Relaxed point defects in Ba2Mg2As4Zn2B3N3 (P321)

Each is one defect in a periodic cell, named by the atoms that it adds and removes. Nearby atoms may have rearranged, and its site needn't be the most stable one. Unless it was free, the lattice is the bulk crystal's, which may come from another functional.

One As vacancy (As27B21Ba14Mg14N21Zn14), relaxed in r2SCAN:
111
Lattice="-8.6662 -7.5051 0 10.8327 -3.7526 0 0 0 19.4309" pbc="T T T"
Mg -2.15 -6.262 0.949
Mg 0.017 -10.014 0.953
Mg -6.487 -6.263 0.958
Mg 2.176 -6.266 0.955
Mg 6.515 -6.263 0.958
Mg 0.018 -2.507 0.951
Mg 4.347 -2.511 0.958
As -2.149 -8.764 1.769
As 2.179 -8.766 1.783
As -4.316 -5.015 1.775
As 0.012 -5.009 1.77
As 4.345 -5.014 1.779
As 8.682 -5.009 1.772
As 2.181 -1.26 1.782
Ba 0.01 -7.512 3.949
Ba 4.349 -7.515 3.947
Ba -2.153 -3.762 3.95
Ba 6.514 -3.76 3.95
Ba -4.32 -7.515 3.95
Ba 2.178 -3.763 3.952
Ba 0.012 -0.012 3.952
As 0.012 -10.015 6.2
As -6.489 -6.264 6.185
As -2.157 -6.263 6.183
As 2.178 -6.266 6.184
As 6.512 -6.263 6.179
As 0.012 -2.513 6.186
As 4.345 -2.512 6.18
Zn -2.157 -8.764 6.599
Zn 2.18 -8.765 6.578
Zn -4.324 -5.012 6.601
Zn 0.01 -5.016 6.603
Zn 4.344 -5.015 6.598
Zn 8.679 -5.015 6.6
Zn 2.177 -1.261 6.601
N -2.169 -8.772 9.605
N -4.337 -5.019 9.608
N -0.002 -5.02 9.61
N 4.33 -5.021 9.608
N 8.665 -5.019 9.6
N 2.163 -1.266 9.615
B -0.726 -8.768 9.728
N 2.163 -8.773 9.73
B -7.224 -7.52 9.733
N -4.336 -7.521 9.702
B -2.894 -7.52 9.702
N -0.004 -7.522 9.738
N 4.33 -7.521 9.737
B 5.772 -7.522 9.712
B -5.059 -6.272 9.712
B -0.724 -6.271 9.713
B 3.607 -6.273 9.725
B -2.892 -5.018 9.699
B 1.444 -5.02 9.712
B 5.774 -5.021 9.699
N -2.169 -3.769 9.692
B -0.726 -3.77 9.7
N 2.164 -3.769 9.704
B 3.606 -3.769 9.7
N 6.497 -3.769 9.698
B 7.939 -3.772 9.7
B -2.891 -2.521 9.691
B 1.443 -2.52 9.708
B 5.773 -2.518 9.692
B -0.723 -1.266 9.717
B 3.609 -1.265 9.701
N -0.003 -0.016 9.749
N -0.008 -10.025 9.849
B 1.444 -10.026 9.776
B 3.612 -8.772 9.766
B 1.44 -7.518 9.765
N -6.501 -6.272 9.819
N -2.17 -6.27 9.798
N 2.164 -6.269 9.814
N 6.498 -6.27 9.788
N -0.003 -2.519 9.803
N 4.331 -2.518 9.785
Zn 8.015 -2.86 12.634
Zn -2.14 -6.175 12.807
Zn 0.058 -2.565 12.813
Zn 4.303 -2.54 12.844
Zn 6.512 -6.273 12.875
Zn 2.24 -6.347 13.082
Zn -6.485 -6.219 13.066
As -2.258 -8.702 13.212
As 8.687 -5.068 13.231
As -4.27 -4.991 13.235
As -0.003 -5.021 13.236
As 2.163 -1.307 13.242
As 4.412 -4.989 13.252
Ba -8.649 -7.509 15.448
Ba 0.005 -7.524 15.442
Ba -4.362 -7.493 15.499
Ba 4.357 -7.51 15.475
Ba -2.149 -3.759 15.526
Ba 2.187 -3.8 15.497
Ba 6.483 -3.774 15.574
As 0.028 -10.009 17.644
As -2.147 -6.265 17.644
As 0.026 -2.497 17.647
As -6.493 -6.262 17.668
As 2.172 -6.277 17.662
As 6.515 -6.266 17.674
As 4.344 -2.508 17.67
Mg -2.147 -8.761 18.475
Mg 2.182 -8.765 18.487
Mg -4.321 -5.016 18.48
Mg 0.018 -5.01 18.474
Mg 4.336 -5.021 18.487
Mg 8.689 -5.009 18.479
Mg 2.181 -1.254 18.485
